Relaxed crystal structures

Cu5InTe4 (P4/mmm), relaxed in r2SCAN+rVV10:
{"group": "P4/mmm", "cell": {"a": 4.086, "c": 15.008}, "sites": [["Cu", "1a", 0, 0, 0], ["Cu", "4i", 0, 0.5, 0.1206], ["In", "1d", 0.5, 0.5, 0.5], ["Te", "1b", 0, 0, 0.5], ["Te", "1c", 0.5, 0.5, 0], ["Te", "2g", 0, 0, 0.2251]]}

Cu5InTe4 (P-42m), relaxed in r2SCAN+rVV10:
{"group": "P-42m", "cell": {"a": 5.961, "c": 6.609}, "sites": [["In", "1a", 0, 0, 0], ["Cu", "1d", 0.5, 0.5, 0], ["Cu", "2f", 0.5, 0, 0.5], ["Cu", "1b", 0.5, 0.5, 0.5], ["Cu", "1c", 0, 0, 0.5], ["Te", "4n", 0.2622, 0.2622, 0.2591]]}

Cu5InTe4 (P3m1), relaxed in r2SCAN+rVV10:
{"group": "P3m1", "cell": {"a": 4.263, "c": 14.816}, "sites": [["Te", "1b", "1/3", "2/3", 0], ["Cu", "1c", "2/3", "1/3", 0.0586], ["Cu", "1a", 0, 0, 0.1044], ["Cu", "1b", "1/3", "2/3", 0.1757], ["Cu", "1c", "2/3", "1/3", 0.2283], ["Te", "1a", 0, 0, 0.2836], ["Cu", "1a", 0, 0, 0.4661], ["Te", "1b", "1/3", "2/3", 0.4966], ["In", "1b", "1/3", "2/3", 0.6811], ["Te", "1c", "2/3", "1/3", 0.7748]]}

Cu5InTe4 (Cm), relaxed in r2SCAN+rVV10:
{"group": "Cm", "cell": {"a": 7.467, "b": 4.296, "c": 14.576, "beta": 91.83}, "sites": [["Cu", "2a", 0, 0, 0], ["Cu", "2a", 0.0596, 0, 0.6305], ["Cu", "2a", 0.2989, 0, 0.7616], ["Cu", "2a", 0.39, 0, 0.5947], ["Cu", "2a", 0.6327, 0, 0.7215], ["In", "2a", 0.6834, 0, 0.2191], ["Te", "2a", 0.3564, 0, 0.3129], ["Te", "2a", 0.6693, 0, 0.0315], ["Te", "2a", 0.7212, 0, 0.5394], ["Te", "2a", 0.9676, 0, 0.8163]]}

Cu5InTe4 (P1), relaxed in r2SCAN+rVV10:
{"group": "P1", "cell": {"a": 4.388, "b": 7.471, "c": 14.422, "alpha": 99.37, "beta": 91.03, "gamma": 88.61}, "sites": [["Te", "1a", 0.24, 0, 0], ["Te", "1a", 0.6029, 0.492, -0.0056], ["Cu", "1a", 0.1062, 0.6125, 0.0775], ["Cu", "1a", 0.8769, 0.2665, 0.101], ["Cu", "1a", 0.3531, 0.1175, 0.17], ["Cu", "1a", 0.662, 0.6189, 0.1809], ["Cu", "1a", 0.1882, 0.4662, 0.2247], ["Cu", "1a", 0.8397, 0.93, 0.1254], ["Te", "1a", 0.203, 0.8288, 0.254], ["Te", "1a", 0.6992, 0.3225, 0.2769], ["In", "1a", 0.1579, 0.8434, 0.4545], ["Cu", "1a", 0.6986, 0.3436, 0.462], ["Te", "1a", 0.1934, 0.5038, 0.51], ["Te", "1a", 0.6575, 0.0506, 0.5284], ["In", "1a", 0.2027, 0.5752, 0.7102], ["Cu", "1a", 0.6626, 0.0923, 0.7095], ["Te", "1a", 0.1596, 0.2437, 0.768], ["Te", "1a", 0.7, 0.7941, 0.7766], ["Cu", "1a", 0.1, 0.3041, 0.9455], ["Cu", "1a", 0.7747, 0.7973, 0.9563]]}

Cu5InTe4 (P1), relaxed in r2SCAN+rVV10:
{"group": "P1", "cell": {"a": 4.367, "b": 7.34, "c": 58.009, "alpha": 90.68, "beta": 90.07, "gamma": 89.76}, "sites": [["Te", "1a", 0.2, 0, 0], ["Te", "1a", 0.8083, 0.5002, 0.0003], ["Cu", "1a", 0.3225, 0.3396, 0.0148], ["Cu", "1a", 0.6871, 0.8398, 0.0147], ["Cu", "1a", 0.1843, 0.6889, 0.0276], ["Cu", "1a", 0.8263, 0.1897, 0.0275], ["Cu", "1a", 0.3273, 0.0586, 0.0439], ["Cu", "1a", 0.6844, 0.5594, 0.044], ["Cu", "1a", 0.1864, 0.4093, 0.0567], ["Cu", "1a", 0.8258, 0.909, 0.0565], ["Te", "1a", 0.3139, 0.75, 0.0714], ["Te", "1a", 0.6994, 0.2489, 0.0713], ["Te", "1a", 0.2013, 0.0641, 0.1246], ["Te", "1a", 0.8158, 0.5643, 0.1244], ["Cu", "1a", 0.3295, 0.4043, 0.1392], ["Cu", "1a", 0.6898, 0.9041, 0.1393], ["Cu", "1a", 0.1879, 0.7537, 0.152], ["Cu", "1a", 0.8327, 0.2555, 0.1521], ["Cu", "1a", 0.3338, 0.1234, 0.1682], ["Cu", "1a", 0.689, 0.6216, 0.1681], ["Cu", "1a", 0.1922, 0.4728, 0.1811], ["Cu", "1a", 0.8319, 0.9729, 0.181], ["Te", "1a", 0.3205, 0.8132, 0.1957], ["Te", "1a", 0.7058, 0.3128, 0.1958], ["Te", "1a", 0.2088, 0.1276, 0.249], ["Te", "1a", 0.8232, 0.6278, 0.2487], ["Cu", "1a", 0.3369, 0.468, 0.2635], ["Cu", "1a", 0.6975, -0.0323, 0.2636], ["Cu", "1a", 0.1959, 0.8169, 0.2763], ["Cu", "1a", 0.84, 0.3196, 0.2765], ["Cu", "1a", 0.3411, 0.1883, 0.2927], ["Cu", "1a", 0.6973, 0.6856, 0.2925], ["Cu", "1a", 0.2011, 0.5366, 0.3054], ["Cu", "1a", 0.8387, 0.037, 0.3053], ["Te", "1a", 0.3268, 0.8765, 0.3199], ["Te", "1a", 0.7156, 0.3768, 0.3202], ["Te", "1a", 0.2314, 0.1896, 0.3735], ["Te", "1a", 0.7973, 0.702, 0.3742], ["Cu", "1a", 0.3315, 0.5258, 0.3865], ["Cu", "1a", 0.7346, 0.045, 0.3903], ["Cu", "1a", 0.2558, 0.8595, 0.3952], ["Cu", "1a", 0.8499, 0.3863, 0.3993], ["Cu", "1a", 0.3638, 0.2706, 0.4163], ["Cu", "1a", 0.6971, 0.7988, 0.422], ["Cu", "1a", 0.2014, 0.6191, 0.4278], ["Te", "1a", 0.1716, -0.0176, 0.4384], ["Te", "1a", 0.705, 0.466, 0.4424], ["In", "1a", 0.2561, -0.0798, 0.4858], ["Cu", "1a", 0.7424, 0.4262, 0.4867], ["Te", "1a", 0.2435, 0.2849, 0.4997], ["Te", "1a", 0.7548, 0.7428, 0.5052], ["In", "1a", 0.243, 0.2732, 0.5479], ["Cu", "1a", 0.747, 0.7772, 0.5492], ["Te", "1a", 0.248, 0.635, 0.5628], ["Te", "1a", 0.7446, 0.0951, 0.5673], ["In", "1a", 0.2465, 0.6171, 0.611], ["Cu", "1a", 0.7465, 0.123, 0.6114], ["Te", "1a", 0.2476, -0.0191, 0.6251], ["Te", "1a", 0.748, 0.4381, 0.6303], ["In", "1a", 0.2482, -0.0364, 0.6732], ["Cu", "1a", 0.7493, 0.4667, 0.6744], ["Te", "1a", 0.2504, 0.325, 0.6882], ["Te", "1a", 0.7497, 0.7849, 0.6925], ["In", "1a", 0.2508, 0.3058, 0.7364], ["Cu", "1a", 0.7512, 0.8146, 0.7365], ["Te", "1a", 0.2523, 0.6711, 0.7499], ["Te", "1a", 0.7523, 0.1278, 0.756], ["In", "1a", 0.2525, 0.6543, 0.798], ["Cu", "1a", 0.7537, 0.1551, 0.8002], ["Te", "1a", 0.2549, 0.0124, 0.8141], ["Te", "1a", 0.7539, 0.4771, 0.8173], ["In", "1a", 0.2563, -0.0155, 0.8624], ["Cu", "1a", 0.7552, 0.5115, 0.8614], ["Te", "1a", 0.2564, 0.3582, 0.8731], ["Te", "1a", 0.758, 0.8147, 0.8835], ["In", "1a", 0.253, 0.3616, 0.9207], ["Cu", "1a", 0.7617, 0.8281, 0.9298], ["Te", "1a", 0.2653, 0.6752, 0.9466], ["Te", "1a", 0.7551, 0.1763, 0.9444], ["Cu", "1a", 0.2577, 1.0022, 0.9318]]}

Cu2Te (P21/c), relaxed in r2SCAN+rVV10:
{"group": "P2_1/c", "cell": {"a": 7.299, "b": 4.374, "c": 7.088, "beta": 92.65}, "sites": [["Cu", "4e", 0.0614, 0.0713, 0.3252], ["Cu", "4e", 0.1679, 0.5705, 0.4833], ["Te", "4e", 0.2895, 0.0573, 0.649]]}

Cu5InTe4 (P1), relaxed in r2SCAN+rVV10:
{"group": "P1", "cell": {"a": 4.364, "b": 7.245, "c": 58.824, "alpha": 88.55, "beta": 89.94, "gamma": 90.2}, "sites": [["Te", "1a", 0.25, 0.045, 0], ["Cu", "1a", 0.2416, 0.4002, 0.0026], ["Te", "1a", 0.7376, 0.5163, 0.0243], ["In", "1a", 0.7497, 0.9109, 0.0253], ["Te", "1a", 0.7509, -0.0084, 0.0719], ["In", "1a", 0.7495, 0.3795, 0.0697], ["Te", "1a", 0.2496, 0.5232, 0.0937], ["Cu", "1a", 0.2501, 0.8785, 0.0905], ["Te", "1a", 0.2491, 0.0149, 0.1307], ["Cu", "1a", 0.2479, 0.3692, 0.1338], ["Te", "1a", 0.7482, 0.4777, 0.1521], ["In", "1a", 0.748, 0.8658, 0.1551], ["Te", "1a", 0.7481, -0.0322, 0.2008], ["In", "1a", 0.7468, 0.3571, 0.1978], ["Te", "1a", 0.2471, 0.4961, 0.2222], ["Cu", "1a", 0.2473, 0.8516, 0.2191], ["Te", "1a", 0.2471, -0.0114, 0.2593], ["Cu", "1a", 0.2462, 0.3428, 0.2624], ["Te", "1a", 0.7464, 0.4512, 0.2808], ["In", "1a", 0.7461, 0.8394, 0.2836], ["Te", "1a", 0.7463, -0.0588, 0.3293], ["In", "1a", 0.7446, 0.3306, 0.3264], ["Te", "1a", 0.2449, 0.4695, 0.351], ["Cu", "1a", 0.2455, 0.8247, 0.3475], ["Te", "1a", 0.2464, -0.0376, 0.3876], ["Cu", "1a", 0.2425, 0.3162, 0.3913], ["Te", "1a", 0.7428, 0.4253, 0.4097], ["In", "1a", 0.7456, 0.8148, 0.412], ["Te", "1a", 0.7481, -0.0864, 0.4577], ["In", "1a", 0.748, 0.3, 0.4553], ["Te", "1a", 0.2472, 0.4658, 0.4805], ["Cu", "1a", 0.2474, 0.823, 0.4769], ["Te", "1a", 0.2414, -0.0622, 0.5177], ["Cu", "1a", 0.7633, 0.3419, 0.5029], ["Cu", "1a", 0.2628, 0.2854, 0.5232], ["Cu", "1a", 0.7616, 0.105, 0.5345], ["Cu", "1a", 0.2839, 0.0583, 0.5593], ["Te", "1a", 0.6788, 0.5044, 0.541], ["Te", "1a", 0.7819, -0.057, 0.5783], ["Cu", "1a", 0.1567, 0.3983, 0.5626], ["Cu", "1a", 0.6524, 0.2947, 0.5812], ["Cu", "1a", 0.1517, 0.1775, 0.5997], ["Cu", "1a", 0.6537, 0.0741, 0.6186], ["Te", "1a", 0.2848, 0.5329, 0.602], ["Te", "1a", 0.1663, -0.0447, 0.6387], ["Cu", "1a", 0.7959, 0.4138, 0.6221], ["Cu", "1a", 0.2948, 0.3097, 0.6412], ["Cu", "1a", 0.7942, 0.1891, 0.6596], ["Cu", "1a", 0.2929, 0.0858, 0.6788], ["Te", "1a", 0.668, 0.5428, 0.6623], ["Te", "1a", 0.7795, -0.0327, 0.6988], ["Cu", "1a", 0.1541, 0.4247, 0.6824], ["Cu", "1a", 0.6527, 0.321, 0.7017], ["Cu", "1a", 0.152, 0.2012, 0.7199], ["Cu", "1a", 0.6522, 0.0972, 0.7391], ["Te", "1a", 0.2803, 0.5552, 0.7225], ["Te", "1a", 0.1641, -0.0214, 0.7591], ["Cu", "1a", 0.7928, 0.4365, 0.7426], ["Cu", "1a", 0.2933, 0.3324, 0.7619], ["Cu", "1a", 0.7926, 0.2129, 0.7802], ["Cu", "1a", 0.2913, 0.1094, 0.7993], ["Te", "1a", 0.6658, 0.5668, 0.7827], ["Te", "1a", 0.7778, -0.0081, 0.8195], ["Cu", "1a", 0.1516, 0.4483, 0.8028], ["Cu", "1a", 0.65, 0.3459, 0.8221], ["Cu", "1a", 0.1493, 0.226, 0.8404], ["Cu", "1a", 0.6498, 0.1232, 0.8596], ["Te", "1a", 0.2759, 0.58, 0.8428], ["Te", "1a", 0.1638, 0.0067, 0.8802], ["Cu", "1a", 0.7886, 0.462, 0.8631], ["Cu", "1a", 0.2874, 0.3604, 0.8822], ["Cu", "1a", 0.7825, 0.2359, 0.9007], ["Cu", "1a", 0.2799, 0.1327, 0.9203], ["Te", "1a", 0.658, 0.5993, 0.9026], ["Te", "1a", 0.7675, 0.0324, 0.9426], ["Cu", "1a", 0.1422, 0.4795, 0.9225], ["Cu", "1a", 0.6378, 0.3778, 0.9398], ["Cu", "1a", 0.1475, 0.2603, 0.9596], ["Cu", "1a", 0.7604, 0.463, 0.9795], ["Te", "1a", 0.2685, 0.6076, 0.9639]]}

Cu5InTe4 (Pm), relaxed in r2SCAN+rVV10:
{"group": "Pm", "cell": {"a": 7.29, "b": 4.208, "c": 7.57, "beta": 93.57}, "sites": [["Cu", "1a", 0, 0, 0], ["Cu", "1a", 0.0956, 0, 0.6704], ["Cu", "1a", 0.3356, 0, 0.9201], ["Cu", "1b", 0.2883, 0.5, 0.7329], ["Cu", "1b", 0.9865, 0.5, 0.4973], ["In", "1a", 0.2871, 0, 0.2699], ["Te", "1a", 0.4666, 0, 0.6051], ["Te", "1a", 0.9041, 0, 0.3195], ["Te", "1b", 0.4803, 0.5, 0.0839], ["Te", "1b", 0.9209, 0.5, 0.8221]]}

Cu5InTe4 (P1), relaxed in r2SCAN+rVV10:
{"group": "P1", "cell": {"a": 4.365, "b": 7.243, "c": 51.441, "alpha": 88.15, "beta": 89.86, "gamma": 89.93}, "sites": [["Te", "1a", 0.25, 0.045, 0], ["Cu", "1a", 0.2401, 0.4002, 0.0031], ["Te", "1a", 0.735, 0.5149, 0.0279], ["In", "1a", 0.7502, 0.9094, 0.029], ["Te", "1a", 0.7496, 0.987, 0.0822], ["In", "1a", 0.7501, 0.3751, 0.0798], ["Te", "1a", 0.2487, 0.5175, 0.1073], ["Cu", "1a", 0.2492, 0.873, 0.1035], ["Te", "1a", 0.2468, 0.0072, 0.1494], ["Cu", "1a", 0.2464, 0.3613, 0.1532], ["Te", "1a", 0.7456, 0.4684, 0.1741], ["In", "1a", 0.7462, 0.8565, 0.1774], ["Te", "1a", 0.7439, 0.9554, 0.2296], ["In", "1a", 0.7446, 0.3452, 0.2264], ["Te", "1a", 0.2436, 0.4827, 0.2543], ["Cu", "1a", 0.2434, 0.8383, 0.2505], ["Te", "1a", 0.2415, 0.9736, 0.2964], ["Cu", "1a", 0.2425, 0.3275, 0.3004], ["Te", "1a", 0.7417, 0.4339, 0.3215], ["In", "1a", 0.7409, 0.8224, 0.3241], ["Te", "1a", 0.7381, 0.9209, 0.3762], ["In", "1a", 0.7418, 0.3111, 0.3739], ["Te", "1a", 0.2409, 0.4484, 0.4021], ["Cu", "1a", 0.2377, 0.8027, 0.3968], ["Te", "1a", 0.2287, 0.9393, 0.4424], ["Cu", "1a", 0.2391, 0.2881, 0.448], ["Te", "1a", 0.7388, 0.4083, 0.4706], ["In", "1a", 0.7262, 0.8003, 0.4712], ["Te", "1a", 0.7643, 0.9113, 0.5226], ["Cu", "1a", 0.2368, 0.3295, 0.4969], ["Cu", "1a", 0.7439, 0.273, 0.5222], ["Cu", "1a", 0.2458, 0.0993, 0.5346], ["Cu", "1a", 0.6611, 0.087, 0.5674], ["Te", "1a", 0.28, 0.4823, 0.5417], ["Te", "1a", 0.1613, 0.9644, 0.5875], ["Cu", "1a", 0.7931, 0.4205, 0.5683], ["Cu", "1a", 0.2949, 0.3191, 0.5911], ["Cu", "1a", 0.7984, 0.2028, 0.6124], ["Cu", "1a", 0.2956, 0.0971, 0.6334], ["Te", "1a", 0.6677, 0.5575, 0.6131], ["Te", "1a", 0.7824, 0.9782, 0.6563], ["Cu", "1a", 0.1538, 0.4384, 0.6369], ["Cu", "1a", 0.6529, 0.3331, 0.6589], ["Cu", "1a", 0.1524, 0.2133, 0.6801], ["Cu", "1a", 0.6534, 0.1093, 0.702], ["Te", "1a", 0.2809, 0.5673, 0.6825], ["Te", "1a", 0.166, 0.9896, 0.725], ["Cu", "1a", 0.7937, 0.4484, 0.7057], ["Cu", "1a", 0.2942, 0.3435, 0.7278], ["Cu", "1a", 0.7941, 0.2237, 0.7489], ["Cu", "1a", 0.2927, 0.119, 0.7708], ["Te", "1a", 0.6649, 0.5775, 0.7515], ["Te", "1a", 0.7791, 1, 0.7939], ["Cu", "1a", 0.1512, 0.4581, 0.7745], ["Cu", "1a", 0.6498, 0.3541, 0.7967], ["Cu", "1a", 0.1494, 0.2337, 0.8177], ["Cu", "1a", 0.6502, 0.1298, 0.8397], ["Te", "1a", 0.2752, 0.5876, 0.8203], ["Te", "1a", 0.1644, 0.0122, 0.8631], ["Cu", "1a", 0.7881, 0.4684, 0.8435], ["Cu", "1a", 0.2875, 0.3659, 0.8654], ["Cu", "1a", 0.783, 0.2409, 0.8866], ["Cu", "1a", 0.2807, 0.1364, 0.9089], ["Te", "1a", 0.6569, 0.604, 0.8887], ["Te", "1a", 0.7682, 0.0348, 0.9345], ["Cu", "1a", 0.1414, 0.4831, 0.9114], ["Cu", "1a", 0.6372, 0.3806, 0.9313], ["Cu", "1a", 0.1467, 0.2619, 0.9539], ["Cu", "1a", 0.7589, 0.4645, 0.9767], ["Te", "1a", 0.2663, 0.6092, 0.9588]]}

Cu5InTe4 (P1), relaxed in r2SCAN+rVV10:
{"group": "P1", "cell": {"a": 4.342, "b": 7.207, "c": 7.361, "alpha": 90.96, "beta": 88.66, "gamma": 89}, "sites": [["Te", "1a", 0.24, 0.94, 0], ["Cu", "1a", 0.2614, 0.2924, -0.0096], ["Te", "1a", 0.7344, 0.4373, 0.1783], ["In", "1a", 0.7351, 0.8412, 0.2168], ["Te", "1a", 0.7186, 0.9359, 0.5802], ["Cu", "1a", 0.219, 0.3492, 0.3502], ["Cu", "1a", 0.7092, 0.2798, 0.5039], ["Cu", "1a", 0.1974, 0.1384, 0.6363], ["Te", "1a", 0.2807, 0.4968, 0.6821], ["Cu", "1a", 0.7796, 0.3741, 0.828]]}

Cu5InTe4 (Cm), relaxed in r2SCAN+rVV10:
{"group": "Cm", "cell": {"a": 7.487, "b": 4.249, "c": 28.856, "beta": 90.08}, "sites": [["Te", "2a", 0, 0, 0], ["Cu", "2a", 0.6679, 0, 0.0276], ["Cu", "2a", 0.3349, 0, 0.0474], ["Cu", "2a", 0.91, 0, 0.0918], ["Cu", "2a", 0.5761, 0, 0.1127], ["Te", "2a", 0.2439, 0, 0.1399], ["Te", "2a", 0.942, 0, 0.2488], ["Cu", "2a", 0.6085, 0, 0.2766], ["Cu", "2a", 0.2767, 0, 0.2951], ["Cu", "2a", 0.8399, 0, 0.3417], ["Cu", "2a", 0.5058, 0, 0.3608], ["Te", "2a", 0.1728, 0, 0.3894], ["Cu", "2a", 0.2386, 0, 0.4781], ["Te", "2a", 0.5614, 0, 0.5039], ["In", "2a", 1.0084, 0, 0.5788], ["Te", "2a", 0.3299, 0, 0.631], ["Cu", "2a", 0.3105, 0, 0.7217], ["Te", "2a", 0.9806, 0, 0.7419], ["In", "2a", 0.9836, 0, 0.8366], ["Te", "2a", 0.6526, 0, 0.8844]]}

Cu5InTe4 (P1), relaxed in r2SCAN:
{"group": "P1", "cell": {"a": 4.362, "b": 7.319, "c": 7.429, "alpha": 90.91, "beta": 88.64, "gamma": 89.24}, "sites": [["Te", "1a", 0.24, 0.94, 0], ["Cu", "1a", 0.2608, 0.2884, 0.9957], ["Te", "1a", 0.7343, 0.4364, 0.1816], ["In", "1a", 0.7346, 0.8377, 0.2129], ["Te", "1a", 0.7141, 0.936, 0.5732], ["Cu", "1a", 0.2182, 0.3512, 0.3528], ["Cu", "1a", 0.7071, 0.2779, 0.5065], ["Cu", "1a", 0.1945, 0.1338, 0.6269], ["Te", "1a", 0.2817, 0.4858, 0.6871], ["Cu", "1a", 0.7799, 0.37, 0.8328]]}

Cu5InTe4 (P-1), relaxed in r2SCAN+rVV10:
{"group": "P-1", "cell": {"a": 4.281, "b": 7.225, "c": 29.985, "alpha": 87.17, "beta": 86.65, "gamma": 89.71}, "sites": [["Cu", "2i", 0.1073, 0.3666, 0.4686], ["Cu", "2i", 0.1119, 0.7126, 0.3505], ["Cu", "2i", 0.1805, 0.0916, 0.0279], ["Cu", "2i", 0.2012, 0.408, 0.972], ["Cu", "2i", 0.2864, 0.4287, 0.0522], ["Cu", "2i", 0.311, 0.7505, 0.0001], ["Cu", "2i", 0.326, 0.0715, 0.9475], ["Cu", "2i", 0.3687, 0.1265, 0.5213], ["Cu", "2i", 0.3919, 0.7904, 0.6485], ["Cu", "2i", 0.3891, 0.4585, 0.5393], ["In", "2i", 0.1554, 0.3963, 0.2389], ["In", "2i", 0.3367, 0.1025, 0.7628], ["Te", "2i", 0.1172, 0.7247, 0.4369], ["Te", "2i", 0.1166, 0.3779, 0.3306], ["Te", "2i", 0.1728, 0.758, 0.0854], ["Te", "2i", 0.1811, 0.0714, 0.1906], ["Te", "2i", 0.2375, 0.7415, 0.9149], ["Te", "2i", 0.3265, 0.4324, 0.8086], ["Te", "2i", 0.3794, 0.1216, 0.6713], ["Te", "2i", 0.3817, 0.8026, 0.5616]]}
